Relaxed structures: Fm-3m LiH(100) on I4/mmm Ba2SnO4(001)

9 cells of LiH(100) on 4 of Ba2SnO4(001), with [01-1] along [010]; the film is strained by −2.1% and −2.1% in the plane and +1.0% along its normal. The learned potential PET-MAD placed the film on the substrate, for up to three pairs of terminations. DFT then relaxed up to 6 Å on each side of the interface, with the rest of the substrate held and the rest of the film rigid, and the same atoms of each slab alone.

The interface (24 Ba, 81 H, 81 Li, 48 O and 12 Sn atoms), relaxed in r2SCAN+rVV10:
246
Lattice="8.2876 0 0 0 8.2876 0 0 0 50.4" pbc="T T F"
O 4.139 0.004 7.191
O 8.283 0.004 7.191
O 4.139 4.147 7.191
O 8.283 4.147 7.191
Ba 2.072 2.072 7.288
Ba 6.216 2.072 7.288
Ba 2.072 6.216 7.288
Ba 6.216 6.216 7.288
O 2.069 0.001 9.232
Sn 4.14 0.001 9.23
O 6.213 0.001 9.232
Sn 8.284 0.001 9.23
O 4.142 2.074 9.233
O 8.286 2.074 9.233
O 2.069 4.144 9.232
Sn 4.14 4.145 9.23
O 6.213 4.144 9.232
Sn 8.284 4.145 9.23
O 4.142 6.217 9.233
O 8.286 6.217 9.233
Ba 2.067 2.071 11.175
Ba 6.211 2.071 11.175
Ba 2.067 6.215 11.175
Ba 6.211 6.215 11.175
O -0.001 0.005 11.299
O 4.143 0.005 11.299
O -0.001 4.149 11.299
O 4.143 4.149 11.299
O 2.072 2.072 13.795
O 6.216 2.072 13.795
O 2.072 6.216 13.795
O 6.216 6.216 13.795
Ba 0 0 13.92
Ba 4.144 0 13.92
Ba 0 4.144 13.92
Ba 4.144 4.144 13.92
O 2.072 0 15.866
O 6.216 0 15.866
O 0 2.072 15.866
Sn 2.072 2.072 15.866
O 4.144 2.072 15.866
Sn 6.216 2.072 15.866
O 2.072 4.144 15.866
O 6.216 4.144 15.866
O 0 6.216 15.866
Sn 2.072 6.216 15.866
O 4.144 6.216 15.866
Sn 6.216 6.216 15.866
Ba 0 0 17.812
Ba 4.144 0 17.812
Ba 0 4.144 17.812
Ba 4.144 4.144 17.812
O 2.072 2.072 17.937
O 6.216 2.072 17.937
O 2.072 6.216 17.937
O 6.216 6.216 17.937
O 4.188 0.039 20.437
O 8.25 0.04 20.437
O 4.19 4.099 20.437
O 8.248 4.099 20.437
Ba 2.074 6.214 20.533
Ba 2.074 2.069 20.556
Ba 6.218 2.069 20.572
Ba 6.218 6.213 20.556
O 2.075 0.01 22.414
O 2.075 4.128 22.412
O 4.16 6.213 22.413
O 8.278 6.213 22.412
Sn 4.152 0.003 22.505
Sn 8.285 0.003 22.505
Sn 4.152 4.135 22.505
Sn 8.285 4.136 22.505
O 6.219 0.011 22.581
O 4.161 2.068 22.582
O 8.277 2.07 22.583
O 6.22 4.127 22.584
Ba 2.075 6.213 24.246
Ba 2.075 2.069 24.445
Ba 6.219 6.212 24.445
Ba 6.217 2.069 24.552
O 0.078 4.215 24.556
O 4.073 4.213 24.556
O 0.075 8.21 24.557
O 4.076 8.212 24.556
Li 0.448 7.834 26.449
Li 3.705 7.838 26.447
Li 0.453 4.586 26.451
Li 3.699 4.583 26.45
H 2.072 6.198 26.819
H 2.078 0.776 26.952
H 2.078 3.345 26.954
H 4.934 6.209 26.952
H 7.503 6.209 26.953
H 4.924 0.765 27.247
H 7.52 0.765 27.249
H 4.924 3.361 27.243
H 7.52 3.361 27.245
Li 0.653 2.063 27.422
Li 3.502 2.063 27.422
Li 6.22 4.783 27.42
Li 6.22 7.631 27.423
Li 6.222 2.063 27.608
Li 2.077 6.206 28.801
Li 2.078 0.591 29.207
H 0.714 2.062 29.232
H 3.444 2.062 29.232
Li 2.078 3.533 29.207
H 0.704 4.832 29.235
H 3.452 4.832 29.236
H 6.221 4.841 29.231
Li 4.75 6.206 29.209
Li 7.693 6.206 29.206
H 0.704 7.58 29.236
H 3.452 7.581 29.237
H 6.222 7.571 29.233
Li 4.794 0.635 29.307
Li 7.65 0.634 29.306
H 6.222 2.063 29.349
Li 4.794 3.49 29.307
Li 7.649 3.49 29.306
H 2.079 0.682 31.225
H 4.836 0.676 31.241
H 7.609 0.675 31.241
H 2.079 3.442 31.225
H 4.836 3.449 31.241
H 7.609 3.449 31.241
Li 0.729 4.857 31.225
Li 3.427 4.856 31.226
H 4.843 6.206 31.225
H 7.602 6.206 31.225
Li 0.729 7.555 31.225
Li 3.427 7.555 31.226
Li 0.713 2.062 31.252
Li 3.443 2.062 31.253
Li 6.222 2.062 31.261
Li 6.222 4.841 31.253
H 2.079 6.206 31.315
Li 6.222 7.57 31.253
Li 2.079 0.68 33.244
Li 4.841 0.68 33.244
Li 7.604 0.68 33.244
H 0.698 2.062 33.244
H 3.46 2.062 33.244
H 6.223 2.062 33.244
Li 2.079 3.443 33.244
Li 4.841 3.443 33.244
Li 7.604 3.443 33.244
H 0.698 4.824 33.244
H 3.46 4.824 33.244
H 6.223 4.824 33.244
Li 2.079 6.205 33.244
Li 4.841 6.205 33.244
Li 7.604 6.205 33.244
H 0.698 7.587 33.244
H 3.46 7.587 33.244
H 6.223 7.587 33.244
H 2.079 0.68 35.259
H 4.841 0.68 35.259
H 7.604 0.68 35.259
Li 0.698 2.062 35.259
Li 3.46 2.062 35.259
Li 6.223 2.062 35.259
H 2.079 3.443 35.259
H 4.841 3.443 35.259
H 7.604 3.443 35.259
Li 0.698 4.824 35.259
Li 3.46 4.824 35.259
Li 6.223 4.824 35.259
H 2.079 6.205 35.259
H 4.841 6.205 35.259
H 7.604 6.205 35.259
Li 0.698 7.587 35.259
Li 3.46 7.587 35.259
Li 6.223 7.587 35.259
Li 2.079 0.68 37.275
Li 4.841 0.68 37.275
Li 7.604 0.68 37.275
H 0.698 2.062 37.275
H 3.46 2.062 37.275
H 6.223 2.062 37.275
Li 2.079 3.443 37.275
Li 4.841 3.443 37.275
Li 7.604 3.443 37.275
H 0.698 4.824 37.275
H 3.46 4.824 37.275
H 6.223 4.824 37.275
Li 2.079 6.205 37.275
Li 4.841 6.205 37.275
Li 7.604 6.205 37.275
H 0.698 7.587 37.275
H 3.46 7.587 37.275
H 6.223 7.587 37.275
H 2.079 0.68 39.29
H 4.841 0.68 39.29
H 7.604 0.68 39.29
Li 0.698 2.062 39.29
Li 3.46 2.062 39.29
Li 6.223 2.062 39.29
H 2.079 3.443 39.29
H 4.841 3.443 39.29
H 7.604 3.443 39.29
Li 0.698 4.824 39.29
Li 3.46 4.824 39.29
Li 6.223 4.824 39.29
H 2.079 6.205 39.29
H 4.841 6.205 39.29
H 7.604 6.205 39.29
Li 0.698 7.587 39.29
Li 3.46 7.587 39.29
Li 6.223 7.587 39.29
Li 2.077 0.68 41.285
Li 4.839 0.68 41.285
Li 7.602 0.68 41.285
H 0.699 2.062 41.283
H 3.461 2.062 41.283
H 6.224 2.062 41.283
Li 2.077 3.443 41.285
Li 4.839 3.443 41.285
Li 7.602 3.443 41.285
H 0.699 4.825 41.283
H 3.461 4.825 41.283
H 6.224 4.825 41.283
Li 2.077 6.205 41.285
Li 4.839 6.205 41.285
Li 7.602 6.205 41.285
H 0.699 7.587 41.283
H 3.461 7.587 41.283
H 6.224 7.587 41.283
Li 0.697 2.061 43.22
Li 3.459 2.061 43.22
Li 6.222 2.061 43.22
Li 0.697 4.823 43.22
Li 3.459 4.823 43.22
Li 6.222 4.823 43.22
Li 0.697 7.586 43.22
Li 3.459 7.586 43.22
Li 6.222 7.586 43.22
H 2.079 0.681 43.281
H 4.842 0.681 43.281
H 7.604 0.681 43.281
H 2.079 3.444 43.281
H 4.842 3.444 43.281
H 7.604 3.444 43.281
H 2.079 6.206 43.281
H 4.842 6.206 43.281
H 7.604 6.206 43.281

The strained slab of Fm-3m LiH(100) alone (81 H and 81 Li atoms), relaxed in r2SCAN+rVV10:
162
Lattice="8.2876 0 0 0 8.2876 0 0 0 30.24" pbc="T T F"
H 2.08 0.679 7.092
H 4.842 0.679 7.093
H 7.605 0.679 7.093
Li 0.699 2.06 7.139
Li 3.461 2.06 7.139
Li 6.224 2.06 7.139
H 2.08 3.442 7.092
H 4.842 3.442 7.093
H 7.605 3.442 7.092
Li 0.699 4.823 7.139
Li 3.461 4.823 7.139
Li 6.224 4.823 7.139
H 2.08 6.204 7.092
H 4.842 6.204 7.092
H 7.604 6.204 7.091
Li 0.699 7.585 7.139
Li 3.461 7.585 7.138
Li 6.224 7.585 7.139
Li 2.08 0.679 9.093
Li 4.842 0.679 9.093
Li 7.605 0.679 9.093
H 0.699 2.061 9.098
H 3.462 2.061 9.098
H 6.224 2.061 9.098
Li 2.08 3.442 9.093
Li 4.842 3.442 9.092
Li 7.605 3.442 9.092
H 0.699 4.823 9.098
H 3.462 4.823 9.098
H 6.224 4.823 9.098
Li 2.08 6.205 9.094
Li 4.842 6.205 9.093
Li 7.605 6.205 9.093
H 0.699 7.586 9.098
H 3.462 7.586 9.098
H 6.224 7.586 9.098
H 2.081 0.679 11.096
H 4.843 0.679 11.096
H 7.606 0.679 11.096
Li 0.699 2.061 11.094
Li 3.462 2.061 11.094
Li 6.224 2.061 11.094
H 2.081 3.442 11.096
H 4.843 3.442 11.096
H 7.606 3.442 11.096
Li 0.699 4.823 11.094
Li 3.461 4.823 11.095
Li 6.224 4.823 11.094
H 2.081 6.205 11.096
H 4.843 6.205 11.096
H 7.606 6.204 11.096
Li 0.699 7.586 11.094
Li 3.462 7.586 11.094
Li 6.224 7.586 11.094
Li 2.081 0.679 13.089
Li 4.843 0.679 13.089
Li 7.606 0.679 13.089
H 0.7 2.06 13.089
H 3.462 2.06 13.089
H 6.225 2.06 13.089
Li 2.081 3.442 13.089
Li 4.843 3.442 13.089
Li 7.606 3.442 13.089
H 0.7 4.823 13.089
H 3.462 4.823 13.089
H 6.225 4.823 13.089
Li 2.081 6.204 13.089
Li 4.843 6.204 13.089
Li 7.606 6.204 13.089
H 0.7 7.586 13.089
H 3.462 7.586 13.089
H 6.225 7.586 13.089
H 2.081 0.679 15.104
H 4.843 0.679 15.104
H 7.606 0.679 15.104
Li 0.7 2.06 15.104
Li 3.462 2.06 15.104
Li 6.225 2.06 15.104
H 2.081 3.442 15.104
H 4.843 3.442 15.104
H 7.606 3.442 15.104
Li 0.7 4.823 15.104
Li 3.462 4.823 15.104
Li 6.225 4.823 15.104
H 2.081 6.204 15.104
H 4.843 6.204 15.104
H 7.606 6.204 15.104
Li 0.7 7.586 15.104
Li 3.462 7.586 15.104
Li 6.225 7.586 15.104
Li 2.081 0.679 17.119
Li 4.843 0.679 17.119
Li 7.606 0.679 17.119
H 0.7 2.06 17.119
H 3.462 2.06 17.119
H 6.225 2.06 17.119
Li 2.081 3.442 17.119
Li 4.843 3.442 17.119
Li 7.606 3.442 17.119
H 0.7 4.823 17.119
H 3.462 4.823 17.119
H 6.225 4.823 17.119
Li 2.081 6.204 17.119
Li 4.843 6.204 17.119
Li 7.606 6.204 17.119
H 0.7 7.586 17.119
H 3.462 7.586 17.119
H 6.225 7.586 17.119
H 2.081 0.679 19.135
H 4.843 0.679 19.135
H 7.606 0.679 19.135
Li 0.7 2.06 19.135
Li 3.462 2.06 19.135
Li 6.225 2.06 19.135
H 2.081 3.442 19.135
H 4.843 3.442 19.135
H 7.606 3.442 19.135
Li 0.7 4.823 19.135
Li 3.462 4.823 19.135
Li 6.225 4.823 19.135
H 2.081 6.204 19.135
H 4.843 6.204 19.135
H 7.606 6.204 19.135
Li 0.7 7.586 19.135
Li 3.462 7.586 19.135
Li 6.225 7.586 19.135
Li 2.079 0.679 21.13
Li 4.841 0.679 21.13
Li 7.604 0.679 21.13
H 0.701 2.061 21.128
H 3.464 2.061 21.128
H 6.226 2.061 21.128
Li 2.079 3.442 21.13
Li 4.841 3.442 21.13
Li 7.604 3.442 21.13
H 0.701 4.824 21.128
H 3.464 4.824 21.128
H 6.226 4.824 21.128
Li 2.079 6.204 21.13
Li 4.841 6.204 21.13
Li 7.604 6.204 21.13
H 0.701 7.586 21.128
H 3.464 7.586 21.128
H 6.226 7.586 21.128
H 2.081 0.68 23.126
H 4.844 0.68 23.126
H 7.606 0.68 23.126
Li 0.699 2.059 23.065
Li 3.462 2.059 23.065
Li 6.224 2.059 23.065
H 2.081 3.443 23.126
H 4.844 3.443 23.126
H 7.606 3.443 23.126
Li 0.699 4.822 23.065
Li 3.462 4.822 23.065
Li 6.224 4.822 23.065
H 2.081 6.205 23.126
H 4.844 6.205 23.126
H 7.606 6.205 23.126
Li 0.699 7.584 23.065
Li 3.462 7.584 23.065
Li 6.224 7.584 23.065
